Relaxed structures from a DFT study of TiHNF adsorbed on N/Ti-terminated TiN(100)

They can include metastable forms and reference structures, such as a clean host or a free molecule. Learned potentials proposed many of the starting structures, and made any amorphous part.

A slab (FHN49Ti49), relaxed in rev-vdW-DF2 with the first 48 atoms held:
100
Lattice="10.7848 0 0 -4.148 9.9552 0 0 0 22.5" pbc="T T F"
N 0.01 0 6
Ti 2.084 0.415 6
N 4.158 0.83 6
Ti 6.232 1.244 6
N 8.306 1.659 6
Ti -0.405 2.074 6
N 1.669 2.489 6
Ti 3.743 2.904 6
N 5.817 3.318 6
Ti 7.891 3.733 6
N -0.82 4.148 6
Ti 1.254 4.563 6
N 3.328 4.978 6
Ti 5.402 5.392 6
N 7.476 5.807 6
Ti -1.234 6.222 6
N 0.84 6.637 6
Ti 2.914 7.052 6
N 4.988 7.466 6
Ti 7.062 7.881 6
N -1.649 8.296 6
Ti 0.425 8.711 6
N 2.499 9.126 6
Ti 4.573 9.54 6
Ti 0.01 0 8.115
N 2.084 0.415 8.115
Ti 4.158 0.83 8.115
N 6.232 1.244 8.115
Ti 8.306 1.659 8.115
N -0.405 2.074 8.115
Ti 1.669 2.489 8.115
N 3.743 2.904 8.115
Ti 5.817 3.318 8.115
N 7.891 3.733 8.115
Ti -0.82 4.148 8.115
N 1.254 4.563 8.115
Ti 3.328 4.978 8.115
N 5.402 5.392 8.115
Ti 7.476 5.807 8.115
N -1.234 6.222 8.115
Ti 0.84 6.637 8.115
N 2.914 7.052 8.115
Ti 4.988 7.466 8.115
N 7.062 7.881 8.115
Ti -1.649 8.296 8.115
N 0.425 8.711 8.115
Ti 2.499 9.126 8.115
N 4.573 9.54 8.115
Ti 2.114 0.426 10.209
N 8.297 1.658 10.24
Ti -0.41 2.076 10.213
N 1.674 2.492 10.239
Ti 3.773 2.879 10.226
Ti 7.869 3.732 10.224
N -0.821 4.149 10.234
Ti 1.26 4.558 10.209
N 3.33 4.976 10.245
Ti 5.407 5.372 10.233
N 7.475 5.809 10.241
Ti -1.235 6.218 10.213
N 0.839 6.642 10.242
Ti 2.914 7.078 10.227
N 4.987 7.463 10.24
Ti 7.053 7.876 10.21
N -1.648 8.296 10.24
Ti 0.442 8.744 10.226
Ti 4.544 9.538 10.218
N -4.137 9.953 10.237
N 4.156 0.831 10.272
Ti 6.207 1.24 10.314
N 5.816 3.314 10.255
N 2.498 9.128 10.264
Ti 8.392 1.683 12.226
Ti 1.648 2.506 12.227
Ti -0.815 4.164 12.223
Ti 3.314 4.99 12.231
Ti 7.488 5.817 12.235
Ti 0.828 6.624 12.229
Ti 5.004 7.459 12.231
Ti -1.657 8.277 12.228
Ti -4.134 9.942 12.218
N 3.71 2.936 12.314
N 0.408 8.676 12.329
N 4.594 9.545 12.345
N 2.046 0.406 12.353
N 6.237 1.245 12.437
N -0.4 2.078 12.383
Ti 5.827 3.391 12.361
N 7.917 3.745 12.358
N 1.254 4.566 12.375
N 5.405 5.404 12.393
N -1.233 6.224 12.379
N 2.916 7.038 12.382
N 7.062 7.882 12.378
Ti 2.528 9.051 12.352
Ti 4.044 0.818 12.51
H 6.054 3.068 14.314
N 4.309 0.912 14.386
Ti 6.004 1.186 14.38
F 2.676 9.365 14.495

A slab (FHN49Ti49), relaxed in rev-vdW-DF2 with the first 48 atoms held:
100
Lattice="10.7848 0 0 -4.148 9.9552 0 0 0 22.5" pbc="T T F"
N 0.01 0 6
Ti 2.084 0.415 6
N 4.158 0.83 6
Ti 6.232 1.244 6
N 8.306 1.659 6
Ti -0.405 2.074 6
N 1.669 2.489 6
Ti 3.743 2.904 6
N 5.817 3.318 6
Ti 7.891 3.733 6
N -0.82 4.148 6
Ti 1.254 4.563 6
N 3.328 4.978 6
Ti 5.402 5.392 6
N 7.476 5.807 6
Ti -1.234 6.222 6
N 0.84 6.637 6
Ti 2.914 7.052 6
N 4.988 7.466 6
Ti 7.062 7.881 6
N -1.649 8.296 6
Ti 0.425 8.711 6
N 2.499 9.126 6
Ti 4.573 9.54 6
Ti 0.01 0 8.115
N 2.084 0.415 8.115
Ti 4.158 0.83 8.115
N 6.232 1.244 8.115
Ti 8.306 1.659 8.115
N -0.405 2.074 8.115
Ti 1.669 2.489 8.115
N 3.743 2.904 8.115
Ti 5.817 3.318 8.115
N 7.891 3.733 8.115
Ti -0.82 4.148 8.115
N 1.254 4.563 8.115
Ti 3.328 4.978 8.115
N 5.402 5.392 8.115
Ti 7.476 5.807 8.115
N -1.234 6.222 8.115
Ti 0.84 6.637 8.115
N 2.914 7.052 8.115
Ti 4.988 7.466 8.115
N 7.062 7.881 8.115
Ti -1.649 8.296 8.115
N 0.425 8.711 8.115
Ti 2.499 9.126 8.115
N 4.573 9.54 8.115
N 0.008 0.003 10.239
Ti 2.085 0.425 10.218
N 4.158 0.827 10.239
Ti 6.225 1.243 10.212
N 8.304 1.657 10.24
Ti -0.405 2.108 10.217
Ti 3.728 2.908 10.217
N 5.823 3.318 10.241
Ti 7.925 3.743 10.213
N 3.32 4.977 10.243
Ti 5.397 5.391 10.218
N 7.482 5.808 10.242
Ti -1.203 6.191 10.233
N 0.838 6.637 10.242
Ti 2.893 7.046 10.229
N 4.986 7.465 10.235
Ti 7.067 7.874 10.209
N -1.649 8.29 10.245
Ti 0.427 8.692 10.231
N 2.498 9.127 10.241
Ti 4.572 9.536 10.212
N 1.666 2.494 10.251
N -0.818 4.148 10.275
Ti 1.227 4.57 10.308
Ti 4.17 0.827 12.232
Ti 8.298 1.641 12.23
Ti 5.817 3.302 12.227
Ti 3.414 4.992 12.234
Ti 7.463 5.818 12.232
Ti 4.992 7.479 12.226
Ti -1.67 8.313 12.232
Ti 2.513 9.139 12.234
Ti 6.632 9.938 12.224
N -0.415 2.038 12.327
Ti 1.687 2.415 12.255
N -1.266 6.247 12.321
Ti 0.834 6.726 12.334
N 2.08 0.413 12.384
N 6.231 1.245 12.378
N 3.749 2.902 12.36
N 7.862 3.723 12.361
N 5.409 5.392 12.382
N 2.937 7.064 12.363
N 7.062 7.882 12.375
N 0.422 8.73 12.383
N 4.574 9.541 12.377
N 1.273 4.57 12.476
Ti -0.906 4.109 12.601
H 0.935 6.547 14.276
N -0.608 4.167 14.432
Ti 1.056 4.717 14.439
F 2.339 3.695 15.286

A slab (FHN49Ti49), relaxed in rev-vdW-DF2 with the first 48 atoms held:
100
Lattice="10.7848 0 0 -4.148 9.9552 0 0 0 22.5" pbc="T T F"
N 0.01 0 6
Ti 2.084 0.415 6
N 4.158 0.83 6
Ti 6.232 1.244 6
N 8.306 1.659 6
Ti -0.405 2.074 6
N 1.669 2.489 6
Ti 3.743 2.904 6
N 5.817 3.318 6
Ti 7.891 3.733 6
N -0.82 4.148 6
Ti 1.254 4.563 6
N 3.328 4.978 6
Ti 5.402 5.392 6
N 7.476 5.807 6
Ti -1.234 6.222 6
N 0.84 6.637 6
Ti 2.914 7.052 6
N 4.988 7.466 6
Ti 7.062 7.881 6
N -1.649 8.296 6
Ti 0.425 8.711 6
N 2.499 9.126 6
Ti 4.573 9.54 6
Ti 0.01 0 8.115
N 2.084 0.415 8.115
Ti 4.158 0.83 8.115
N 6.232 1.244 8.115
Ti 8.306 1.659 8.115
N -0.405 2.074 8.115
Ti 1.669 2.489 8.115
N 3.743 2.904 8.115
Ti 5.817 3.318 8.115
N 7.891 3.733 8.115
Ti -0.82 4.148 8.115
N 1.254 4.563 8.115
Ti 3.328 4.978 8.115
N 5.402 5.392 8.115
Ti 7.476 5.807 8.115
N -1.234 6.222 8.115
Ti 0.84 6.637 8.115
N 2.914 7.052 8.115
Ti 4.988 7.466 8.115
N 7.062 7.881 8.115
Ti -1.649 8.296 8.115
N 0.425 8.711 8.115
Ti 2.499 9.126 8.115
N 4.573 9.54 8.115
N 0.009 0.004 10.224
Ti 2.067 0.391 10.242
N 4.155 0.827 10.241
Ti 6.236 1.234 10.209
N 8.304 1.652 10.24
Ti -0.406 2.057 10.225
N 1.669 2.488 10.241
Ti 3.742 2.9 10.211
N 5.814 3.321 10.238
Ti 7.89 3.739 10.213
N -0.821 4.151 10.236
Ti 1.25 4.568 10.211
N 3.326 4.976 10.239
Ti 5.395 5.431 10.212
N 7.474 5.814 10.245
Ti -1.246 6.246 10.222
N 0.847 6.639 10.245
Ti 2.948 7.06 10.218
Ti 0.408 8.704 10.228
N 2.502 9.123 10.243
Ti 4.604 9.505 10.234
N 4.992 7.467 10.273
Ti 7.04 7.897 10.304
N -1.657 8.295 10.267
Ti 4.16 0.841 12.233
Ti 8.278 1.684 12.227
Ti 1.684 2.507 12.23
Ti 5.8 3.299 12.221
Ti -0.809 4.147 12.224
Ti 3.321 4.964 12.23
Ti 7.482 5.728 12.237
Ti 0.843 6.619 12.232
Ti 2.495 9.131 12.233
Ti -0.023 0.108 12.301
N 5.394 5.361 12.327
Ti -1.548 8.299 12.337
N 4.541 9.559 12.327
N 2.101 0.435 12.365
N 6.231 1.245 12.376
N -0.415 2.106 12.372
N 3.743 2.903 12.378
N 7.883 3.735 12.383
N 1.254 4.563 12.38
N -1.231 6.206 12.351
N 2.903 7.042 12.379
N 7.064 7.912 12.402
N 0.444 8.71 12.388
Ti 4.938 7.413 12.668
H 6.606 9.954 14.232
Ti 6.998 8.203 14.339
N 5.406 7.423 14.468
F -1.842 8.011 14.522

A slab (FHN49Ti49), relaxed in rev-vdW-DF2 with the first 48 atoms held:
100
Lattice="10.7848 0 0 -4.148 9.9552 0 0 0 22.5" pbc="T T F"
N 0.01 0 6
Ti 2.084 0.415 6
N 4.158 0.83 6
Ti 6.232 1.244 6
N 8.306 1.659 6
Ti -0.405 2.074 6
N 1.669 2.489 6
Ti 3.743 2.904 6
N 5.817 3.318 6
Ti 7.891 3.733 6
N -0.82 4.148 6
Ti 1.254 4.563 6
N 3.328 4.978 6
Ti 5.402 5.392 6
N 7.476 5.807 6
Ti -1.234 6.222 6
N 0.84 6.637 6
Ti 2.914 7.052 6
N 4.988 7.466 6
Ti 7.062 7.881 6
N -1.649 8.296 6
Ti 0.425 8.711 6
N 2.499 9.126 6
Ti 4.573 9.54 6
Ti 0.01 0 8.115
N 2.084 0.415 8.115
Ti 4.158 0.83 8.115
N 6.232 1.244 8.115
Ti 8.306 1.659 8.115
N -0.405 2.074 8.115
Ti 1.669 2.489 8.115
N 3.743 2.904 8.115
Ti 5.817 3.318 8.115
N 7.891 3.733 8.115
Ti -0.82 4.148 8.115
N 1.254 4.563 8.115
Ti 3.328 4.978 8.115
N 5.402 5.392 8.115
Ti 7.476 5.807 8.115
N -1.234 6.222 8.115
Ti 0.84 6.637 8.115
N 2.914 7.052 8.115
Ti 4.988 7.466 8.115
N 7.062 7.881 8.115
Ti -1.649 8.296 8.115
N 0.425 8.711 8.115
Ti 2.499 9.126 8.115
N 4.573 9.54 8.115
Ti 2.08 0.45 10.22
N 4.154 0.831 10.245
Ti 6.219 1.242 10.211
N 8.308 1.657 10.238
Ti -0.367 2.083 10.21
Ti 3.7 2.914 10.233
N 5.811 3.313 10.24
Ti 7.898 3.734 10.212
N -0.812 4.15 10.246
N 3.337 4.98 10.234
Ti 5.385 5.385 10.222
N 7.48 5.808 10.234
Ti -1.202 6.223 10.223
Ti 2.888 7.032 10.239
N 4.986 7.467 10.238
Ti 7.072 7.881 10.211
N -1.65 8.304 10.247
Ti 0.424 8.69 10.233
N 2.495 9.121 10.244
Ti 4.568 9.539 10.213
N -4.139 9.954 10.239
N 1.667 2.492 10.275
Ti 1.283 4.555 10.311
N 0.842 6.628 10.26
Ti 4.162 0.831 12.236
Ti 8.294 1.638 12.22
Ti 5.851 3.303 12.226
Ti -0.89 4.127 12.239
Ti 7.472 5.818 12.22
Ti 5.001 7.489 12.226
Ti -1.668 8.297 12.235
Ti 2.507 9.131 12.237
Ti 6.634 9.944 12.229
N -0.437 2.054 12.318
N 3.769 2.888 12.339
Ti 3.447 4.995 12.3
N -1.258 6.222 12.349
N 2.078 0.404 12.381
N 6.23 1.243 12.378
N 7.896 3.727 12.381
N 1.289 4.58 12.398
N 5.447 5.399 12.352
Ti 0.788 6.701 12.358
N 2.932 7.073 12.356
N 7.061 7.884 12.378
N 0.415 8.722 12.396
N 4.57 9.54 12.379
Ti 1.627 2.43 12.645
Ti 1.622 4.614 14.341
H 0.612 6.236 14.313
N 1.395 2.864 14.453
F 3.466 5.044 14.456
